Relaxed surfaces of Pd12Cu4S4Se3 (I-43m)

Miller indices refer to the conventional cell with roughly a = 9.0 Å. A slab's termination, or an adsorbate's site, needn't be the most stable one. Unless it was free, the lattice is the bulk crystal's, which may come from another functional.

A (321) slab (12 Cu, 36 Pd, 12 S and 9 Se atoms), relaxed in RPBE with the first 29 atoms held:
69
Lattice="7.9168 0 0 -2.6389 19.7479 0 0 0 22.1063" pbc="T T F"
Pd 4.824 1.805 9.633
S -0.758 12.29 9.583
Cu 0.703 5.642 9.922
S 4.912 5.642 9.922
Se 5.278 15.516 9.922
Pd 2.185 9.859 10.08
Pd -0.313 16.032 10.369
Cu 3.284 3.917 10.52
Pd 6.498 3.973 10.5
Pd 4.965 12.119 10.474
Pd -1.419 18.671 10.631
Cu 3.284 18.682 10.573
Pd 2.185 14.363 10.947
S 1.881 16.717 10.962
Se 0 2.116 11.144
Cu 3.284 7.022 11.117
Pd 6.498 6.977 11.078
Pd 4.824 9.313 11.078
Pd -0.454 10.45 11.052
Se 2.639 11.99 11.144
Pd 2.326 1.471 11.367
Pd -0.454 13.454 11.63
S 4.52 0.614 11.664
S 1.881 5.237 12.026
Pd 4.824 14.5 12.076
Se 0 8.463 12.365
Cu 0.703 18.337 12.365
S 4.912 18.337 12.365
Pd 4.824 2.806 12.523
S 4.226 19.323 7.269
S 2.323 12.709 7.361
S 0.975 6.744 7.791
S 3.23 2.955 8.168
Cu 2.582 5.161 8.217
Pd 3.74 10.977 8.153
Pd 2.135 19.067 8.184
Pd 6.631 6.054 8.384
Cu 0.868 11.219 8.368
Pd 2.955 7.83 8.529
Se -0.146 18.092 8.522
Pd 2.336 0.777 8.605
Se 5.184 9.05 8.645
Pd 3.82 13.992 8.66
Pd 2.143 16.294 8.714
Pd 4.682 17.526 8.663
Cu 0.863 13.804 8.784
Pd -0.166 8.602 8.883
Pd 7.412 0.711 9.184
Pd 1.077 3.195 9.182
Cu 3.348 16.575 12.711
Pd 2.333 9.028 12.795
Cu 6.358 0.441 12.935
Pd -0.304 5.158 12.875
Cu 5.891 11.625 12.921
Pd 1.111 11.654 12.98
Pd -1.315 16.727 12.952
Pd 2.314 3.452 13.415
Pd 4.972 7.149 13.389
S 4.601 9.507 13.428
Pd -1.521 19.73 13.552
Pd -0.292 2.507 13.676
Pd 2.346 14.163 13.744
Se -0.029 14.76 13.695
Se 5.397 4.791 13.827
Pd 2.353 6.487 13.819
Cu 3.509 11.432 13.794
S 4.557 13.386 14.159
Pd 4.731 15.623 14.711
Se 1.683 1.798 15.042

A (321) slab (12 Cu, 36 Pd, 12 S and 9 Se atoms), relaxed in RPBE with the first 41 atoms held:
69
Lattice="7.9168 0 0 -2.6389 19.7479 0 0 0 22.1063" pbc="T T F"
S 4.226 19.323 6.019
S 2.323 12.709 6.111
S 0.975 6.744 6.541
S 3.23 2.955 6.918
Pd 3.74 10.977 6.903
Pd 2.135 19.067 6.934
Cu 2.582 5.161 6.967
Pd 6.631 6.054 7.134
Cu 0.868 11.219 7.118
Pd 2.955 7.83 7.279
Se -0.146 18.092 7.272
Pd 2.336 0.777 7.355
Se 5.184 9.05 7.395
Pd 3.82 13.992 7.41
Pd 4.682 17.526 7.413
Cu 0.863 13.804 7.534
Pd 2.143 16.294 7.464
Pd -0.166 8.602 7.633
Pd 7.412 0.711 7.934
Pd 1.077 3.195 7.932
S -0.758 12.29 8.333
Pd 4.824 1.805 8.383
Cu 0.703 5.642 8.672
S 4.912 5.642 8.672
Se 5.278 15.516 8.672
Pd 2.185 9.859 8.83
Pd -0.313 16.032 9.119
Pd 4.965 12.119 9.224
Cu 3.284 3.917 9.27
Pd 6.498 3.973 9.25
Cu 3.284 18.682 9.323
Pd -1.419 18.671 9.381
Pd 2.185 14.363 9.697
S 1.881 16.717 9.712
Pd 6.498 6.977 9.828
Pd 4.824 9.313 9.828
Pd -0.454 10.45 9.802
Se 0 2.116 9.894
Cu 3.284 7.022 9.867
Se 2.639 11.99 9.894
Pd 2.326 1.471 10.117
Pd -0.356 13.562 10.36
S 4.604 0.661 10.456
S 1.918 5.316 10.61
Pd 4.989 14.413 10.825
Cu 0.747 18.473 10.849
Se -0.169 8.543 11.309
S 5.044 18.172 11.299
Cu 3.428 16.467 11.386
Pd 5.133 2.761 11.476
Pd 2.213 9.012 11.536
Cu 6.588 0.398 11.562
Pd -0.197 5.147 11.606
Pd 1.098 11.675 11.748
Cu 6.087 11.783 11.671
Pd -1.071 16.701 11.741
Pd 2.546 3.538 11.999
Pd 5.06 7.089 12.193
S 4.459 9.368 12.16
Cu 3.627 11.442 12.236
Pd -1.344 19.669 12.323
Pd -0.023 2.477 12.398
Pd 2.423 6.474 12.48
Pd 2.537 14.096 12.487
Se 0.182 14.719 12.475
Se 5.607 4.771 12.754
S 4.753 13.306 12.922
Pd 4.888 15.596 13.37
Se 2.048 1.827 13.621

A (321) slab (12 Cu, 36 Pd, 12 S and 9 Se atoms), relaxed in RPBE with the first 37 atoms held:
69
Lattice="7.9168 0 0 -2.6389 19.7479 0 0 0 22.1063" pbc="T T F"
Se 1.683 1.798 5.814
Pd 4.731 15.623 6.145
S 4.557 13.386 6.697
Se 5.397 4.791 7.03
Pd 2.353 6.487 7.038
Cu 3.509 11.432 7.062
Pd 2.346 14.163 7.113
Pd -0.292 2.507 7.181
Se -0.029 14.76 7.162
Pd -1.521 19.73 7.304
Pd 2.314 3.452 7.441
S 4.601 9.507 7.428
Pd 4.972 7.149 7.468
Cu 6.358 0.441 7.922
Cu 5.891 11.625 7.935
Pd 1.111 11.654 7.876
Pd -1.315 16.727 7.904
Pd -0.304 5.158 7.981
Pd 2.333 9.028 8.061
Cu 3.348 16.575 8.145
Pd 4.824 2.806 8.333
Se 0 8.463 8.491
Cu 0.703 18.337 8.491
S 4.912 18.337 8.491
S 1.881 5.237 8.83
Pd 4.824 14.5 8.78
S 4.52 0.614 9.192
Pd -0.454 13.454 9.226
Pd 2.326 1.471 9.489
Se 0 2.116 9.713
Cu 3.284 7.022 9.739
Se 2.639 11.99 9.713
Pd 6.498 6.977 9.778
Pd 4.824 9.313 9.779
Pd -0.454 10.45 9.804
Pd 2.185 14.363 9.91
S 1.881 16.717 9.894
Cu 3.383 4.058 10.168
Pd -1.503 18.599 10.345
Cu 3.159 18.668 10.302
Pd 6.422 3.902 10.35
Pd 4.946 12.125 10.404
Pd -0.309 15.983 10.54
Pd 2.126 9.847 10.651
Cu 1.123 6.196 10.774
S 5.036 5.595 11.135
Se 5.237 15.464 11.056
Pd 4.51 1.872 11.267
S -0.812 12.329 11.284
Pd 7.248 0.77 11.642
Pd 1.086 3.463 11.57
Pd -0.13 8.526 11.997
Cu 0.833 13.806 12.076
Se 5.276 9.123 12.198
Pd 2.092 16.322 12.157
Pd 4.59 17.534 12.225
Pd 2.09 0.845 12.266
Pd 3.038 7.959 12.302
Pd 3.734 13.942 12.251
Cu 2.964 5.321 12.396
Pd 7.06 5.77 12.372
Cu 0.821 11.174 12.418
Se -0.235 18.136 12.406
Pd 3.675 10.933 12.658
Pd 2.004 19.129 12.681
S 3.061 2.968 12.762
S 1.178 6.745 13.077
S 2.238 12.626 13.499
S 4.115 19.366 13.564

A (321) slab with H added as an adsorbate (12 Cu, 1 H, 36 Pd, 12 S and 9 Se atoms), relaxed in RPBE with the first 41 atoms held:
70
Lattice="7.9168 0 0 -2.6389 19.7479 0 0 0 22.1063" pbc="T T F"
S 4.226 19.323 6.019
S 2.323 12.709 6.111
S 0.975 6.744 6.541
S 3.23 2.955 6.918
Pd 3.74 10.977 6.903
Pd 2.135 19.067 6.934
Cu 2.582 5.161 6.967
Pd 6.631 6.054 7.134
Cu 0.868 11.219 7.118
Pd 2.955 7.83 7.279
Se -0.146 18.092 7.272
Pd 2.336 0.777 7.355
Se 5.184 9.05 7.395
Pd 3.82 13.992 7.41
Pd 4.682 17.526 7.413
Cu 0.863 13.804 7.534
Pd 2.143 16.294 7.464
Pd -0.166 8.602 7.633
Pd 7.412 0.711 7.934
Pd 1.077 3.195 7.932
S -0.758 12.29 8.333
Pd 4.824 1.805 8.383
Cu 0.703 5.642 8.672
S 4.912 5.642 8.672
Se 5.278 15.516 8.672
Pd 2.185 9.859 8.83
Pd -0.313 16.032 9.119
Pd 4.965 12.119 9.224
Cu 3.284 3.917 9.27
Pd 6.498 3.973 9.25
Cu 3.284 18.682 9.323
Pd -1.419 18.671 9.381
Pd 2.185 14.363 9.697
S 1.881 16.717 9.712
Pd 6.498 6.977 9.828
Pd 4.824 9.313 9.828
Pd -0.454 10.45 9.802
Se 0 2.116 9.894
Cu 3.284 7.022 9.867
Se 2.639 11.99 9.894
Pd 2.326 1.471 10.117
Pd -0.351 13.495 10.403
S 4.635 0.793 10.506
S 1.878 5.299 10.701
Pd 4.999 14.394 10.821
Cu 0.811 18.528 10.79
Se 0.02 8.522 11.257
S 5.062 18.151 11.327
Cu 3.432 16.443 11.361
Cu 6.615 0.374 11.536
Pd 5.232 2.87 11.622
Pd -0.273 5.147 11.649
Pd 2.468 8.894 11.698
Cu 5.974 11.644 11.681
Pd -1.028 16.689 11.736
Pd 1.153 11.563 11.754
Pd 2.574 3.47 11.982
Pd 3.607 6.03 12.231
S 4.746 9.536 12.177
Pd -1.26 19.627 12.289
Pd 0.063 2.424 12.374
Pd 5.911 7.441 12.455
Cu 3.574 11.426 12.547
Pd 2.539 14.033 12.503
Se 0.193 14.696 12.486
H 2.821 7.491 12.602
S 4.77 13.331 12.932
Se 5.677 4.875 13.071
Pd 4.886 15.619 13.344
Se 2.128 1.759 13.625

A (321) slab with H added as an adsorbate (12 Cu, 1 H, 36 Pd, 12 S and 9 Se atoms), relaxed in RPBE with the first 41 atoms held:
70
Lattice="7.9168 0 0 -2.6389 19.7479 0 0 0 22.1063" pbc="T T F"
S 4.226 19.323 6.019
S 2.323 12.709 6.111
S 0.975 6.744 6.541
S 3.23 2.955 6.918
Pd 3.74 10.977 6.903
Pd 2.135 19.067 6.934
Cu 2.582 5.161 6.967
Pd 6.631 6.054 7.134
Cu 0.868 11.219 7.118
Pd 2.955 7.83 7.279
Se -0.146 18.092 7.272
Pd 2.336 0.777 7.355
Se 5.184 9.05 7.395
Pd 3.82 13.992 7.41
Pd 4.682 17.526 7.413
Cu 0.863 13.804 7.534
Pd 2.143 16.294 7.464
Pd -0.166 8.602 7.633
Pd 7.412 0.711 7.934
Pd 1.077 3.195 7.932
S -0.758 12.29 8.333
Pd 4.824 1.805 8.383
Cu 0.703 5.642 8.672
S 4.912 5.642 8.672
Se 5.278 15.516 8.672
Pd 2.185 9.859 8.83
Pd -0.313 16.032 9.119
Pd 4.965 12.119 9.224
Cu 3.284 3.917 9.27
Pd 6.498 3.973 9.25
Cu 3.284 18.682 9.323
Pd -1.419 18.671 9.381
Pd 2.185 14.363 9.697
S 1.881 16.717 9.712
Pd 6.498 6.977 9.828
Pd 4.824 9.313 9.828
Pd -0.454 10.45 9.802
Se 0 2.116 9.894
Cu 3.284 7.022 9.867
Se 2.639 11.99 9.894
Pd 2.326 1.471 10.117
Pd -0.355 13.565 10.358
S 4.586 0.63 10.452
S 1.925 5.296 10.622
Pd 5.003 14.441 10.837
Cu 0.728 18.437 10.95
S 4.971 18.173 11.246
Se -0.162 8.546 11.309
Cu 3.402 16.447 11.406
Pd 5.128 2.736 11.468
Pd 2.219 9.006 11.525
Cu 6.546 0.377 11.606
Pd -0.2 5.118 11.601
Pd 1.094 11.671 11.749
Cu 6.09 11.79 11.67
Pd -1.127 16.686 11.81
Pd 2.545 3.513 12.019
Pd 5.016 7.066 12.17
S 4.463 9.359 12.163
Cu 3.629 11.431 12.218
Pd -0.015 2.425 12.385
H -0.263 18.142 12.444
Pd -1.349 19.603 12.368
Pd 2.376 6.468 12.491
Pd 2.524 14.072 12.496
Se 0.161 14.669 12.498
Se 5.587 4.761 12.724
S 4.74 13.297 12.919
Pd 4.815 15.566 13.428
Se 2.019 1.805 13.65

A (321) slab with H added as an adsorbate (12 Cu, 1 H, 36 Pd, 12 S and 9 Se atoms), relaxed in RPBE with the first 37 atoms held:
70
Lattice="7.9168 0 0 -2.6389 19.7479 0 0 0 22.1063" pbc="T T F"
Se 1.683 1.798 5.814
Pd 4.731 15.623 6.145
S 4.557 13.386 6.697
Se 5.397 4.791 7.03
Pd 2.353 6.487 7.038
Cu 3.509 11.432 7.062
Pd 2.346 14.163 7.113
Pd -0.292 2.507 7.181
Se -0.029 14.76 7.162
Pd -1.521 19.73 7.304
Pd 2.314 3.452 7.441
S 4.601 9.507 7.428
Pd 4.972 7.149 7.468
Cu 6.358 0.441 7.922
Cu 5.891 11.625 7.935
Pd 1.111 11.654 7.876
Pd -1.315 16.727 7.904
Pd -0.304 5.158 7.981
Pd 2.333 9.028 8.061
Cu 3.348 16.575 8.145
Pd 4.824 2.806 8.333
Se 0 8.463 8.491
Cu 0.703 18.337 8.491
S 4.912 18.337 8.491
S 1.881 5.237 8.83
Pd 4.824 14.5 8.78
S 4.52 0.614 9.192
Pd -0.454 13.454 9.226
Pd 2.326 1.471 9.489
Se 0 2.116 9.713
Cu 3.284 7.022 9.739
Se 2.639 11.99 9.713
Pd 6.498 6.977 9.778
Pd 4.824 9.313 9.779
Pd -0.454 10.45 9.804
Pd 2.185 14.363 9.91
S 1.881 16.717 9.894
Cu 3.369 4.057 10.194
Pd -1.508 18.605 10.347
Cu 3.163 18.672 10.319
Pd 6.391 3.886 10.41
Pd 4.945 12.122 10.406
Pd -0.307 15.987 10.541
Pd 2.131 9.842 10.656
Cu 1.124 6.216 10.781
S 4.963 5.643 11.113
Se 5.241 15.465 11.052
Pd 4.502 1.851 11.262
S -0.811 12.333 11.283
Pd 1.065 3.435 11.632
Pd 7.255 0.772 11.656
H 7.352 4.131 11.962
Pd -0.139 8.559 12.007
Cu 0.828 13.822 12.078
Se 5.282 9.153 12.199
Pd 2.096 16.32 12.156
Pd 4.593 17.526 12.235
Pd 2.105 0.833 12.291
Pd 3.07 7.961 12.308
Pd 3.741 13.948 12.251
Cu 2.909 5.308 12.448
Pd 7.028 5.838 12.386
Cu 0.834 11.201 12.41
Se -0.241 18.124 12.407
Pd 3.664 10.943 12.669
Pd 2 19.118 12.695
S 3.098 2.966 12.786
S 1.179 6.798 13.085
S 2.238 12.65 13.507
S 4.114 19.357 13.57

A (321) slab with H added as an adsorbate (12 Cu, 1 H, 36 Pd, 12 S and 9 Se atoms), relaxed in RPBE with the first 37 atoms held:
70
Lattice="7.9168 0 0 -2.6389 19.7479 0 0 0 22.1063" pbc="T T F"
Se 1.683 1.798 5.814
Pd 4.731 15.623 6.145
S 4.557 13.386 6.697
Se 5.397 4.791 7.03
Pd 2.353 6.487 7.038
Cu 3.509 11.432 7.062
Pd 2.346 14.163 7.113
Pd -0.292 2.507 7.181
Se -0.029 14.76 7.162
Pd -1.521 19.73 7.304
Pd 2.314 3.452 7.441
S 4.601 9.507 7.428
Pd 4.972 7.149 7.468
Cu 6.358 0.441 7.922
Cu 5.891 11.625 7.935
Pd 1.111 11.654 7.876
Pd -1.315 16.727 7.904
Pd -0.304 5.158 7.981
Pd 2.333 9.028 8.061
Cu 3.348 16.575 8.145
Pd 4.824 2.806 8.333
Se 0 8.463 8.491
Cu 0.703 18.337 8.491
S 4.912 18.337 8.491
S 1.881 5.237 8.83
Pd 4.824 14.5 8.78
S 4.52 0.614 9.192
Pd -0.454 13.454 9.226
Pd 2.326 1.471 9.489
Se 0 2.116 9.713
Cu 3.284 7.022 9.739
Se 2.639 11.99 9.713
Pd 6.498 6.977 9.778
Pd 4.824 9.313 9.779
Pd -0.454 10.45 9.804
Pd 2.185 14.363 9.91
S 1.881 16.717 9.894
Cu 3.378 4.029 10.185
Pd 6.417 3.894 10.353
Pd 4.945 12.14 10.413
Pd -1.547 18.594 10.355
Cu 3.117 18.696 10.365
Pd -0.306 15.994 10.586
Pd 2.132 9.848 10.652
Cu 1.126 6.179 10.774
S 5.029 5.587 11.134
Se 5.228 15.455 11.061
Pd 4.512 1.821 11.28
S -0.809 12.339 11.287
Pd 7.233 0.785 11.643
Pd 1.072 3.454 11.584
Pd -0.111 8.514 11.987
Cu 0.844 13.82 12.107
Se 5.29 9.101 12.193
Pd 2.078 0.818 12.259
Pd 3.034 7.953 12.301
Pd 3.703 13.947 12.286
Pd 2.145 16.265 12.27
Pd 4.571 17.532 12.262
Cu 2.959 5.305 12.403
Pd 7.059 5.76 12.37
Cu 0.808 11.162 12.41
Se -0.325 18.085 12.436
Pd 3.699 10.91 12.654
S 3.053 2.942 12.758
Pd 1.932 19.038 12.752
S 1.181 6.727 13.078
S 2.247 12.556 13.503
S 4.053 19.39 13.548
H 2.301 15.894 13.78

A (321) slab with H added as an adsorbate (12 Cu, 1 H, 36 Pd, 12 S and 9 Se atoms), relaxed in RPBE with the first 41 atoms held:
70
Lattice="7.9168 0 0 -2.6389 19.7479 0 0 0 22.1063" pbc="T T F"
S 4.226 19.323 6.019
S 2.323 12.709 6.111
S 0.975 6.744 6.541
S 3.23 2.955 6.918
Pd 3.74 10.977 6.903
Pd 2.135 19.067 6.934
Cu 2.582 5.161 6.967
Pd 6.631 6.054 7.134
Cu 0.868 11.219 7.118
Pd 2.955 7.83 7.279
Se -0.146 18.092 7.272
Pd 2.336 0.777 7.355
Se 5.184 9.05 7.395
Pd 3.82 13.992 7.41
Pd 4.682 17.526 7.413
Cu 0.863 13.804 7.534
Pd 2.143 16.294 7.464
Pd -0.166 8.602 7.633
Pd 7.412 0.711 7.934
Pd 1.077 3.195 7.932
S -0.758 12.29 8.333
Pd 4.824 1.805 8.383
Cu 0.703 5.642 8.672
S 4.912 5.642 8.672
Se 5.278 15.516 8.672
Pd 2.185 9.859 8.83
Pd -0.313 16.032 9.119
Pd 4.965 12.119 9.224
Cu 3.284 3.917 9.27
Pd 6.498 3.973 9.25
Cu 3.284 18.682 9.323
Pd -1.419 18.671 9.381
Pd 2.185 14.363 9.697
S 1.881 16.717 9.712
Pd 6.498 6.977 9.828
Pd 4.824 9.313 9.828
Pd -0.454 10.45 9.802
Se 0 2.116 9.894
Cu 3.284 7.022 9.867
Se 2.639 11.99 9.894
Pd 2.326 1.471 10.117
S 4.58 0.591 10.415
Pd -0.379 13.517 10.385
S 1.907 5.422 10.652
Pd 4.977 14.409 10.827
Cu 0.717 18.426 10.872
Se 0.055 8.553 11.235
S 5.044 18.135 11.287
Cu 3.405 16.451 11.391
Pd 4.643 5.32 11.54
Cu 6.602 0.336 11.558
Pd 5.11 2.527 11.62
Pd 2.434 9.067 11.554
Pd -0.225 5.214 11.696
Cu 5.936 11.639 11.675
Pd -1.085 16.651 11.75
Pd 1.105 11.656 11.757
Pd 2.451 3.592 11.969
S 4.684 9.579 12.18
Pd -1.344 19.657 12.299
Pd -0.078 2.417 12.516
Pd 5.965 7.604 12.485
Cu 3.525 11.475 12.545
Pd 2.523 14.071 12.51
Se 0.167 14.673 12.492
H 4.569 6.648 12.637
S 4.752 13.345 12.942
Se 6.068 4.161 13.184
Pd 4.842 15.621 13.389
Se 2.129 1.802 13.553

A (321) slab (12 Cu, 36 Pd, 12 S and 9 Se atoms), relaxed in RPBE with the first 41 atoms held:
69
Lattice="7.9168 0 0 -2.6389 19.7479 0 0 0 22.1063" pbc="T T F"
S 4.226 19.323 6.019
S 2.323 12.709 6.111
S 0.975 6.744 6.541
S 3.23 2.955 6.918
Pd 3.74 10.977 6.903
Pd 2.135 19.067 6.934
Cu 2.582 5.161 6.967
Pd 6.631 6.054 7.134
Cu 0.868 11.219 7.118
Pd 2.955 7.83 7.279
Se -0.146 18.092 7.272
Pd 2.336 0.777 7.355
Se 5.184 9.05 7.395
Pd 3.82 13.992 7.41
Pd 4.682 17.526 7.413
Cu 0.863 13.804 7.534
Pd 2.143 16.294 7.464
Pd -0.166 8.602 7.633
Pd 7.412 0.711 7.934
Pd 1.077 3.195 7.932
S -0.758 12.29 8.333
Pd 4.824 1.805 8.383
Cu 0.703 5.642 8.672
S 4.912 5.642 8.672
Se 5.278 15.516 8.672
Pd 2.185 9.859 8.83
Pd -0.313 16.032 9.119
Pd 4.965 12.119 9.224
Cu 3.284 3.917 9.27
Pd 6.498 3.973 9.25
Cu 3.284 18.682 9.323
Pd -1.419 18.671 9.381
Pd 2.185 14.363 9.697
S 1.881 16.717 9.712
Pd 6.498 6.977 9.828
Pd 4.824 9.313 9.828
Pd -0.454 10.45 9.802
Se 0 2.116 9.894
Cu 3.284 7.022 9.867
Se 2.639 11.99 9.894
Pd 2.326 1.471 10.117
Pd -0.353 13.508 10.396
S 4.635 0.776 10.497
S 1.887 5.366 10.741
Pd 4.988 14.38 10.814
Cu 0.808 18.525 10.79
Se 0.018 8.521 11.235
S 5.062 18.15 11.324
Cu 3.439 16.438 11.367
Cu 6.62 0.376 11.537
Pd 5.229 2.852 11.613
Pd 2.429 8.889 11.626
Pd -0.277 5.161 11.667
Cu 5.991 11.645 11.675
Pd -1.018 16.7 11.738
Pd 1.136 11.582 11.753
Pd 2.581 3.504 11.972
Pd 3.633 6.042 12.22
S 4.662 9.418 12.187
Pd -1.261 19.629 12.289
Pd 0.066 2.431 12.368
Cu 3.585 11.379 12.443
Pd 5.952 7.423 12.466
Pd 2.543 14.029 12.496
Se 0.195 14.699 12.484
S 4.764 13.285 12.915
Se 5.642 4.868 13.044
Pd 4.914 15.576 13.332
Se 2.143 1.774 13.599
